Relaxed surfaces of CaB3N (P4/mbm)

Miller indices refer to the conventional cell with roughly a = 7.0 Å, c = 4.1 Å. A slab's termination, or an adsorbate's site, needn't be the most stable one. Unless it was free, the lattice is the bulk crystal's, which may come from another functional.

A (111) slab (48 B, 16 Ca and 16 N atoms), relaxed in r2SCAN with the first 28 atoms held:
80
Lattice="8.2048 0 0 1.9841 7.9613 0 0 0 27.6306" pbc="T T F"
B 3.641 2.845 11.608
B 8.736 6.826 11.608
Ca 4.268 0.129 11.7
N 5.172 5.318 12.239
N 3.301 7.713 12.239
Ca 2.221 4.941 12.778
B 2.848 2.225 12.87
B 7.942 6.206 12.87
B 1.802 0.847 13.083
B 6.352 5.525 13.083
N 8.283 3.266 13.187
B 1.257 2.472 13.539
B 7.797 4.603 13.539
Ca 7.378 0.45 13.815
Ca 5.332 3.07 13.815
B 3.248 1.048 14.092
B 6.897 6.878 14.092
N 4.427 0.254 14.443
B 2.703 2.673 14.548
B 8.342 5.957 14.548
B 1.657 1.295 14.761
B 6.752 5.276 14.761
Ca 4.268 6.54 14.852
N 3.188 3.768 15.392
N 9.521 6.163 15.392
Ca 8.442 3.391 15.931
B 0.864 0.675 16.022
B 5.958 4.655 16.022
N 7.986 3.261 7.736
B 6.859 3.95 7.769
B 0.587 2.069 7.909
Ca 2.171 4.089 8.051
B 5.442 4.573 8.195
B 0.492 0.536 8.395
B 1.924 1.329 8.481
Ca 6.145 1.475 8.53
B 6.417 5.763 8.569
N 7.097 6.679 9.239
N 3.077 1.191 9.376
Ca 4.255 6.895 9.507
B 9.904 7.586 9.537
B 4.673 3.855 9.563
B 3.733 2.385 9.941
B 8.324 7.011 9.951
N 1.771 4.584 10.332
B 3.15 3.993 10.447
B 1.533 6.067 10.392
B 6.926 0.456 10.83
Ca 1.028 1.983 10.836
B 5.234 2.646 10.813
Ca 7.273 4.5 10.775
N 6.545 1.906 10.911
B 4.664 4.251 11.352
B 2.132 7.466 11.356
B 4.357 4.015 16.275
B 1.825 7.23 16.279
N 6.165 1.614 16.72
B 7.476 0.874 16.818
Ca 3.477 1.537 16.795
B 5.783 3.064 16.801
Ca 7.421 6.982 16.855
B 4.956 5.414 17.238
B 3.339 7.488 17.183
N 4.718 6.897 17.299
B 0.772 1.135 17.689
B 6.37 4.47 17.68
B 4.79 3.895 18.094
Ca 2.234 4.586 18.124
B 10.021 7.626 18.068
N 1.428 2.329 18.255
N 7.597 4.802 18.392
Ca 6.565 2.045 19.101
B 2.581 2.191 19.15
B 8.276 5.719 19.062
B 4.013 2.984 19.236
B 9.252 6.908 19.436
Ca 4.318 7.393 19.58
B 3.918 1.451 19.721
N 4.724 0.259 19.895
B 7.835 7.531 19.861

A (111) slab (48 B, 16 Ca and 16 N atoms), relaxed in r2SCAN with the first 30 atoms held:
80
Lattice="8.2048 0 0 1.9841 7.9613 0 0 0 27.3543" pbc="T T F"
B 2.121 1.096 11.395
B 6.671 5.774 11.395
B 0.531 0.415 11.608
B 5.626 4.396 11.608
Ca 6.252 1.68 11.7
N 3.301 1.302 12.239
N 7.157 6.869 12.239
Ca 4.205 6.491 12.778
B 4.832 3.775 12.87
B 9.926 7.756 12.87
B 3.786 2.397 13.083
B 8.336 7.075 13.083
N 2.062 4.817 13.187
B 3.241 4.022 13.539
B 1.576 6.153 13.539
Ca 1.157 2.001 13.815
Ca 7.316 4.62 13.815
B 6.897 0.467 14.092
B 5.232 2.598 14.092
N 6.411 1.804 14.443
B 4.687 4.224 14.548
B 2.121 7.507 14.548
B 3.641 2.845 14.761
B 8.736 6.826 14.761
Ca 4.268 0.129 14.852
N 5.172 5.318 15.392
N 3.301 7.713 15.392
Ca 2.221 4.941 15.931
B 2.848 2.225 16.022
B 7.942 6.206 16.022
N 2.31 5.01 7.533
B 2.666 3.623 7.767
Ca 4.806 4.966 7.846
B 9.255 5.691 7.767
Ca 2.871 7.444 7.846
B 2.442 2.047 8.302
B 7.671 5.856 8.302
B 3.921 2.745 8.385
B 8.706 7.122 8.385
Ca 8.219 3.217 8.562
Ca 4.52 0.327 9.314
N 7.048 0.268 9.268
N 5.075 2.794 9.268
B 1.721 1.266 9.601
B 6.739 5.345 9.601
B 8.297 0.644 9.974
B 5.742 3.914 9.974
N 3.88 6.237 10.109
B 5.2 5.578 10.386
B 3.559 7.678 10.386
Ca 3.046 3.504 10.788
Ca 9.231 6.089 10.788
B 0.706 2.03 10.86
B 7.235 4.175 10.86
N 8.543 3.47 10.992
B 1.819 0.803 16.273
B 6.314 5.551 16.273
N 8.145 3.159 16.722
B 1.239 2.421 16.792
B 7.744 4.598 16.792
Ca 7.438 0.558 16.85
Ca 5.45 3.102 16.85
B 3.323 1.069 17.217
B 6.936 6.947 17.217
N 4.659 0.435 17.371
B 2.723 2.616 17.711
B 8.291 5.99 17.711
B 1.747 1.205 18.027
B 6.686 5.385 18.027
N 3.235 3.741 18.495
N 9.507 6.215 18.495
Ca 9.039 3.857 19
B 4.324 4.236 19.034
B 2.046 7.152 19.034
Ca 5.295 7.343 19.18
B 0.853 0.529 19.339
B 5.814 4.681 19.339
B 8.082 1.478 20.11
B 6.499 3.504 20.11
N 7.311 2.507 20.469

A (001) slab (36 B, 12 Ca and 12 N atoms), relaxed in r2SCAN with the first 24 atoms held:
60
Lattice="7.1442 0 0 0 7.1442 0 0 0 27.1244" pbc="T T F"
Ca 2.397 1.175 11.545
Ca 5.969 2.397 11.545
Ca 1.175 4.747 11.545
Ca 4.747 5.969 11.545
B 0 0 12.352
B 3.572 3.572 12.352
B 6.001 0.517 13.562
B 0.517 1.143 13.562
N 4.647 1.075 13.562
B 4.089 2.429 13.562
N 1.075 2.497 13.562
B 2.429 3.055 13.562
B 4.715 4.089 13.562
N 6.07 4.647 13.562
B 3.055 4.715 13.562
B 6.627 6.001 13.562
N 2.497 6.07 13.562
B 1.143 6.627 13.562
B 0 0 14.773
B 3.572 3.572 14.773
Ca 2.397 1.175 15.58
Ca 5.969 2.397 15.58
Ca 1.175 4.747 15.58
Ca 4.747 5.969 15.58
Ca 6.764 3.27 8.153
Ca 3.953 6.842 8.153
B 3.708 3.529 8.286
B 7.008 7.101 8.286
B 0.557 1.077 9.498
B 2.446 2.985 9.479
B 3.015 4.649 9.498
B 1.126 6.557 9.479
B 6.001 0.505 9.615
B 4.103 2.372 9.574
B 4.716 4.077 9.615
B 6.613 5.944 9.574
N 1.103 2.42 9.715
N 2.469 5.992 9.715
N 4.671 1.048 9.934
N 6.046 4.62 9.934
B 3.529 3.529 10.715
B 0.043 7.101 10.715
B 7.101 0.043 16.409
B 3.615 3.615 16.409
N 1.098 2.524 17.191
N 2.474 6.096 17.191
N 4.675 1.153 17.41
N 6.041 4.725 17.41
B 2.428 3.067 17.509
B 1.144 6.639 17.509
B 6.018 0.587 17.645
B 0.531 1.2 17.55
B 4.129 2.495 17.626
B 4.698 4.159 17.645
B 3.041 4.772 17.55
B 6.588 6.067 17.626
B 0.136 0.043 18.838
B 3.436 3.615 18.838
Ca 3.191 0.302 18.971
Ca 0.381 3.874 18.971

A (201) slab (48 B, 16 Ca and 16 N atoms), relaxed in r2SCAN with the first 32 atoms held:
80
Lattice="7.1442 0 0 0 10.7777 0 0 0 24.9441" pbc="T T F"
B 3.572 1.559 10.6
N 2.497 5.33 10.602
B 0 6.948 10.6
N 1.075 10.718 10.602
B 6.627 5.284 10.653
B 4.089 10.673 10.653
B 3.055 4.432 11.616
B 0.517 9.821 11.616
B 3.572 2.768 11.67
N 6.07 4.386 11.667
B 0 8.157 11.67
N 4.647 9.775 11.667
Ca 5.969 1.385 12.015
Ca 4.747 6.773 12.015
B 4.715 4.017 12.085
B 6.001 9.406 12.085
Ca 2.397 0.575 12.929
B 2.429 3.331 12.859
Ca 1.175 5.964 12.929
B 1.143 8.72 12.859
B 4.089 2.916 13.328
N 1.075 2.962 13.277
B 3.572 4.58 13.274
B 6.627 8.305 13.328
N 2.497 8.351 13.277
B 0 9.969 13.274
B 0 0.4 14.344
N 4.647 2.019 14.342
B 0.517 2.064 14.291
B 3.572 5.789 14.344
N 6.07 7.407 14.342
B 3.055 7.453 14.291
B 1.292 2.731 7.828
B 2.28 8.119 7.828
B 0.087 3.822 7.937
Ca 2.379 5.204 7.905
B 3.485 9.211 7.937
Ca 1.193 10.593 7.905
B 6.906 2.218 8.249
N 2.694 2.693 8.2
B 3.811 7.607 8.249
N 0.878 8.082 8.2
B 7.109 5.168 8.871
B 3.607 10.557 8.871
B 3.136 1.494 8.952
B 0.437 6.883 8.952
N 6.084 1.425 9.088
N 4.632 6.813 9.088
Ca 4.887 3.602 9.255
Ca 5.829 8.991 9.255
B 4.761 0.97 9.428
B 5.956 6.358 9.428
B 2.435 0.336 10.178
B 1.137 5.725 10.178
Ca 1.202 3.017 10.407
Ca 2.37 8.406 10.407
Ca 5.943 4.331 14.537
Ca 4.774 9.72 14.537
B 6.007 1.623 14.766
B 4.709 7.012 14.766
B 1.188 0.99 15.516
B 2.384 6.379 15.516
Ca 2.257 3.746 15.689
Ca 1.315 9.135 15.689
N 2.512 0.535 15.857
N 1.06 5.924 15.857
B 6.708 0.465 15.992
B 4.009 5.854 15.992
B 0.035 2.18 16.073
B 3.537 7.569 16.073
N 4.45 4.655 16.744
B 0.239 5.13 16.695
N 6.266 10.044 16.744
B 3.334 10.519 16.695
Ca 4.765 2.144 17.039
B 7.057 3.526 17.007
Ca 5.951 7.533 17.039
B 3.66 8.915 17.007
B 5.852 4.618 17.117
B 4.864 10.006 17.117

A (101) slab (36 B, 12 Ca and 12 N atoms), relaxed in r2SCAN with the first 22 atoms held:
60
Lattice="7.1442 0 0 0 8.2048 0 0 0 25.0512" pbc="T T F"
B 6.001 2.434 10.515
B 1.143 1.534 11.023
N 2.497 1.048 11.298
B 6.627 0.989 11.331
Ca 5.969 5.063 11.347
B 3.572 6.483 11.472
B 0 2.579 11.823
Ca 2.397 3.999 11.948
N 6.07 8.014 11.997
B 3.055 8.074 11.964
B 4.715 7.529 12.271
B 2.429 6.629 12.78
Ca 4.747 1.953 13.104
N 1.075 6.143 13.054
B 4.089 6.083 13.088
B 0 3.373 13.228
B 3.572 7.674 13.58
Ca 1.175 0.889 13.704
B 0.517 4.963 13.72
N 4.647 4.904 13.754
B 6.001 4.418 14.028
B 1.143 3.518 14.536
B 3.622 4.502 7.858
B 1.465 8.066 7.868
Ca 6.123 3.427 8.019
B 0.099 0.635 8.11
B 6.547 7.399 8.148
N 2.61 7.464 8.133
B 3.116 6.108 8.459
Ca 2.502 2.237 8.616
B 4.709 5.582 8.748
N 5.997 6.314 8.674
B 2.446 4.706 9.219
B 4.121 4.131 9.559
Ca 4.633 0.082 9.743
B 0.035 1.383 9.656
N 1.111 4.226 9.685
N 4.662 2.831 10.032
B 3.603 5.663 10.083
B 0.531 2.987 10.222
Ca 1.17 7.053 10.279
B 6.613 2.965 14.829
Ca 5.974 7.104 14.773
B 3.541 0.289 14.969
N 2.483 3.121 15.02
Ca 2.511 5.87 15.308
N 6.033 1.726 15.366
B 7.109 4.57 15.396
B 3.023 1.822 15.492
B 4.698 1.246 15.832
B 2.435 0.371 16.303
Ca 4.642 3.716 16.436
N 1.147 7.843 16.377
B 4.028 8.049 16.593
B 7.045 5.318 16.942
N 4.534 6.693 16.918
B 0.597 6.758 16.904
Ca 1.021 2.526 17.032
B 3.522 1.451 17.194
B 5.679 6.091 17.184
